Relaxed surfaces of Th2CoTc3Si4 (Ibam)

Miller indices refer to the conventional cell with roughly a = 6.0 Å, b = 11.9 Å, c = 9.7 Å. A slab's termination, or an adsorbate's site, needn't be the most stable one. Unless it was free, the lattice is the bulk crystal's, which may come from another functional.

A (001) slab (6 Co, 24 Si, 18 Tc and 12 Th atoms), relaxed in r2SCAN:
60
Lattice="5.9209 0 0 0 11.9192 0 0 0 30.2532" pbc="T T F"
Th 4.448 1.493 8.268
Th 1.473 10.426 8.268
Si 1.453 1.468 9.044
Si 4.468 10.451 9.044
Si 4.39 4.54 9.21
Si 1.531 7.379 9.21
Co 0 0 10.241
Tc 0.03 2.987 10.234
Tc 2.923 3.01 10.224
Tc 2.998 8.91 10.224
Tc 5.891 8.932 10.234
Tc 2.96 0 10.276
Tc 0 5.96 10.26
Co 2.96 5.96 10.324
Si 4.481 1.505 11.421
Si 1.511 4.535 11.401
Si 4.41 7.385 11.401
Si 1.44 10.414 11.421
Th 1.455 1.479 12.663
Th 4.424 4.478 12.677
Th 1.497 7.441 12.677
Th 4.466 10.44 12.663
Si 4.483 1.444 13.992
Si 1.527 4.511 13.996
Si 4.394 7.409 13.996
Si 1.438 10.476 13.992
Co 0 0 15.127
Tc 2.96 0 15.127
Tc 0 2.975 15.127
Tc 2.96 2.97 15.127
Tc 0 5.96 15.127
Co 2.96 5.96 15.127
Tc 0 8.944 15.127
Tc 2.96 8.95 15.127
Si 1.438 1.444 16.261
Si 4.394 4.511 16.258
Si 1.527 7.409 16.258
Si 4.483 10.476 16.261
Th 4.466 1.479 17.59
Th 1.497 4.478 17.576
Th 4.424 7.441 17.576
Th 1.455 10.44 17.59
Si 1.44 1.505 18.833
Si 4.481 10.414 18.833
Si 4.41 4.535 18.852
Si 1.511 7.385 18.852
Co 2.96 5.96 19.929
Co 0 0 20.012
Tc 2.96 0 19.977
Tc 2.998 3.01 20.029
Tc 5.891 2.987 20.02
Tc 0 5.96 19.993
Tc 0.03 8.932 20.02
Tc 2.923 8.91 20.029
Si 1.531 4.54 21.043
Si 4.39 7.379 21.043
Si 4.468 1.468 21.209
Si 1.453 10.451 21.209
Th 1.473 1.493 21.985
Th 4.448 10.426 21.985

A (001) slab (6 Co, 24 Si, 18 Tc and 12 Th atoms), relaxed in r2SCAN with the first 20 atoms held:
60
Lattice="5.9209 0 0 0 11.9192 0 0 0 28.9503" pbc="T T F"
Si 4.485 1.445 12.688
Si 1.524 4.515 12.688
Si 4.396 7.404 12.688
Si 1.436 10.474 12.688
Co 0 0 13.824
Tc 2.96 0 13.824
Tc 0 2.978 13.824
Tc 2.96 2.981 13.824
Tc 0 5.96 13.824
Co 2.96 5.96 13.824
Tc 0 8.941 13.824
Tc 2.96 8.938 13.824
Si 1.436 1.445 14.96
Si 4.396 4.515 14.96
Si 1.524 7.404 14.96
Si 4.485 10.474 14.96
Th 4.462 1.476 16.263
Th 1.502 4.484 16.263
Th 4.419 7.435 16.263
Th 1.459 10.443 16.263
Si 1.407 1.434 7.954
Si 4.367 4.526 7.954
Si 1.554 7.393 7.954
Si 4.514 10.485 7.954
Tc 2.96 0 8.915
Tc 2.931 2.977 8.937
Tc 5.892 2.982 8.937
Tc 0 5.96 8.915
Tc 0.029 8.937 8.937
Tc 2.99 8.942 8.937
Co 0 0 9.005
Co 2.96 5.96 9.005
Si 4.461 1.445 10.071
Si 1.501 4.514 10.071
Si 4.42 7.405 10.071
Si 1.46 10.474 10.071
Th 1.447 1.487 11.365
Th 4.408 4.473 11.365
Th 1.513 7.447 11.365
Th 4.473 10.432 11.365
Si 1.434 1.458 17.528
Si 4.395 4.501 17.528
Si 1.526 7.418 17.528
Si 4.487 10.461 17.528
Co 0 0 18.728
Tc 2.96 0 18.707
Tc 2.955 2.995 18.744
Tc 5.915 2.965 18.744
Tc 0 5.96 18.707
Co 2.96 5.96 18.728
Tc 2.966 8.925 18.744
Tc 0.006 8.954 18.744
Si 4.469 1.444 19.929
Si 1.508 4.516 19.929
Si 4.412 7.403 19.929
Si 1.452 10.476 19.929
Th 1.474 1.502 20.757
Th 4.434 4.457 20.757
Th 1.487 7.462 20.757
Th 4.447 10.417 20.757

A (013) slab (8 Co, 32 Si, 24 Tc and 16 Th atoms), relaxed in r2SCAN with the first 33 atoms held:
80
Lattice="5.9209 0 0 2.9605 18.5323 0 0 0 29.249" pbc="T T F"
Co 2.96 5.108 12.12
Tc 5.921 5.108 12.12
Si 4.485 9.762 12.212
Th 7.423 15.825 12.516
Si 1.524 3.415 12.836
Tc 2.96 7.981 12.904
Tc 5.921 7.984 12.905
Si 7.357 12.55 12.973
Th 1.459 0.14 13.293
Si 4.396 6.202 13.596
Tc 2.96 10.857 13.688
Co 5.921 10.857 13.688
Si 4.396 15.512 13.781
Th 4.419 3.042 14.084
Si 7.357 9.164 14.404
Tc 2.96 13.733 14.473
Tc 5.921 13.73 14.472
Si 7.445 18.299 14.541
Th 1.502 5.889 14.861
Si 4.485 11.952 15.165
Si 1.524 2.729 15.35
Co 2.96 16.607 15.257
Tc 5.921 16.607 15.257
Th 4.462 8.791 15.653
Tc 5.921 0.948 16.041
Tc 2.96 0.95 16.042
Si 7.445 14.914 15.973
Si 4.396 5.517 16.11
Th 7.38 11.639 16.43
Si 4.396 17.701 16.733
Co 2.96 3.824 16.826
Tc 5.921 3.824 16.826
Si 1.436 8.478 16.918
Th 4.425 16.897 8.229
Si 4.431 13.673 8.394
Th 4.446 1.301 8.972
Si 7.424 16.776 8.99
Tc 2.866 12.056 9.113
Co 5.854 12.119 9.276
Si 4.462 10.377 9.748
Tc 2.915 14.981 9.747
Tc 5.938 14.972 9.702
Si 1.457 1.05 9.756
Th 1.481 4.206 9.751
Th 4.419 7.16 10.493
Si 7.351 13.229 10.537
Co 2.963 17.876 10.538
Si 4.406 4.051 10.553
Tc 5.93 17.87 10.569
Th 7.389 10.086 11
Tc 5.923 2.23 11.281
Tc 2.972 2.255 11.293
Si 1.511 6.847 11.347
Si 4.397 16.117 11.277
Th 4.422 12.876 11.625
Si 4.49 0.456 12.071
Th 4.415 14.514 17.238
Si 4.406 2.105 17.532
Tc 2.921 6.668 17.622
Tc 5.949 6.686 17.656
Si 4.449 11.273 17.687
Th 7.397 17.395 18.043
Co 5.902 9.583 18.306
Si 1.516 4.876 18.394
Tc 2.941 9.563 18.374
Si 7.404 14.257 18.515
Th 1.512 1.712 18.706
Si 4.473 7.92 18.99
Si 4.395 16.996 19.125
Th 4.438 4.669 19.217
Tc 2.918 12.477 19.171
Tc 5.87 12.485 19.179
Si 7.316 10.723 19.681
Co 2.939 15.409 19.92
Si 4.443 1.386 20.039
Tc 5.893 15.378 19.988
Si 4.344 13.722 20.539
Tc 3.11 18.23 20.679
Tc 5.726 18.28 20.676
Si 7.407 16.634 21.262

A (103) slab (8 Co, 32 Si, 24 Tc and 16 Th atoms), relaxed in r2SCAN:
80
Lattice="11.7554 0 0 5.7127 10.2739 0 0 0 26.2046" pbc="T T F"
Si 5.547 4.893 7.881
Si 14.288 10.187 7.906
Tc 9.267 2.164 8.217
Tc 7.853 4.409 8.226
Tc 6.29 7.167 8.189
Si 8.656 6.715 8.403
Co 16.47 9.825 8.424
Si 11.628 1.659 8.472
Th 2.741 3.363 8.452
Th 11.472 8.486 8.462
Si 4.628 1.042 9.183
Si 13.323 6.158 9.216
Tc 3.996 5.796 9.437
Tc 6.971 0.737 9.485
Co 5.506 3.218 9.496
Tc 14.219 8.367 9.459
Th 10.626 4.523 9.628
Th 7.562 9.599 9.568
Si 4.823 8.054 9.812
Si 7.788 2.902 10.005
Si 12.664 2.195 10.733
Si 9.665 7.35 10.688
Th 6.851 5.79 10.796
Th 9.895 0.644 10.885
Tc 10.428 9.608 10.947
Tc 3.278 1.89 10.974
Tc 13.48 4.502 10.953
Co 11.979 7.056 10.96
Si 4.147 4.141 11.186
Si 12.807 9.257 11.226
Si 5.888 8.689 12.062
Si 8.841 3.557 12.182
Th 14.815 7.028 12.342
Co 1.024 0.563 12.36
Th 6.143 1.895 12.42
Tc 11.25 3.175 12.385
Tc 9.755 5.744 12.429
Tc 8.219 8.287 12.398
Si 3.29 0.237 12.737
Si 12.098 5.445 12.686
Si 5.231 4.775 13.468
Si 13.891 9.841 13.518
Tc 9.027 1.836 13.819
Th 2.378 3.117 13.784
Co 7.498 4.449 13.845
Tc 6.015 6.999 13.807
Tc 16.234 9.542 13.775
Th 11.174 8.258 13.863
Si 11.435 1.455 14.022
Si 8.346 6.597 14.143
Si 4.374 0.871 15.018
Si 13.183 6.029 14.978
Tc 5.243 3.122 15.231
Co 14.01 8.229 15.245
Tc 6.797 0.509 15.252
Th 10.382 4.368 15.319
Tc 3.806 5.678 15.257
Th 7.382 9.496 15.409
Si 7.612 2.817 15.472
Si 4.569 7.936 15.516
Si 12.489 2.109 16.199
Si 9.411 7.232 16.393
Th 9.65 0.489 16.576
Th 6.672 5.686 16.636
Co 3.015 1.794 16.709
Tc 13.305 4.275 16.72
Tc 11.77 6.918 16.746
Tc 10.238 9.49 16.768
Si 3.893 3.97 17.022
Si 12.666 9.127 16.989
Si 8.648 3.353 17.733
Th 14.518 6.799 17.743
Th 5.781 1.649 17.753
Co 9.519 5.46 17.78
Si 5.578 8.571 17.801
Tc 0.669 0.603 17.979
Tc 11.01 2.848 17.987
Tc 7.944 8.119 18.016
Si 2.974 0.119 18.323
Si 11.701 5.099 18.299

A (123) slab (8 Co, 32 Si, 24 Tc and 16 Th atoms), relaxed in r2SCAN:
80
Lattice="8.2507 0 0 -3.8902 16.226 0 0 0 24.6207" pbc="T T F"
Tc 0.774 1.906 7.916
Tc 2.927 10.081 7.858
Tc 4.066 14.189 7.913
Si 6.781 2.505 8.243
Co 1.849 6.021 8.187
Si -0.355 6.603 8.212
Si 0.621 10.685 8.215
Si 1.834 14.783 8.221
Th 3.832 1.147 8.709
Si 2.038 3.81 8.684
Th 4.949 5.219 8.715
Si 3.104 7.834 8.676
Th 5.975 9.292 8.68
Si 4.221 11.928 8.666
Th -1.14 13.327 8.68
Si -2.956 15.973 8.804
Co 6.896 0.362 9.109
Tc -0.264 4.409 9.114
Tc 0.801 8.48 9.105
Tc 1.88 12.518 9.071
Tc -1.454 6.903 10.331
Co -0.337 10.948 10.334
Tc 0.728 15.009 10.315
Tc 5.762 2.813 10.371
Si -2.569 11.537 10.747
Si 3.486 3.467 10.79
Si 4.521 7.461 10.777
Th 0.557 2.002 10.922
Th 1.65 6.082 10.921
Th 2.689 10.152 10.878
Th 3.802 14.201 10.904
Si -1.589 15.598 10.863
Si 5.926 0.582 11.245
Si 6.934 4.708 11.32
Si -0.175 8.796 11.287
Si 0.904 12.724 11.262
Co 4.676 5.289 11.601
Tc 3.598 1.207 11.655
Tc 5.769 9.346 11.651
Tc -1.368 13.37 11.663
Tc 2.529 3.685 12.966
Tc 3.604 7.748 12.958
Tc 4.717 11.772 12.97
Co -2.44 15.829 13.019
Si 7.443 0.184 13.3
Si 2.411 12.323 13.333
Si 0.2 4.311 13.375
Si 1.332 8.394 13.359
Th 5.569 2.89 13.699
Th -1.567 6.918 13.717
Th -0.453 10.966 13.742
Th 0.586 15.036 13.699
Si 2.64 1.425 13.831
Si 3.825 5.52 13.758
Si -2.285 13.657 13.844
Si 4.805 9.581 13.874
Tc 0.364 2.079 14.25
Tc 1.508 6.109 14.306
Co 2.573 10.17 14.287
Tc 3.69 14.216 14.29
Tc 6.391 0.483 15.507
Co -0.77 4.53 15.512
Tc 1.435 12.638 15.515
Tc 0.356 8.6 15.55
Si 5.192 5.145 15.817
Si 4.089 1.082 15.936
Th 2.294 3.745 15.912
Th 3.376 7.791 15.941
Th 4.512 11.826 15.941
Si -0.868 13.284 15.945
Th -2.713 15.899 15.906
Si -1.985 9.19 15.954
Si 7.596 2.387 16.378
Si 0.402 6.335 16.4
Si 1.615 10.433 16.405
Si 2.591 14.515 16.409
Co 0.387 15.098 16.434
Tc 5.352 2.986 16.704
Tc 6.421 6.929 16.708
Tc -0.691 11.037 16.763
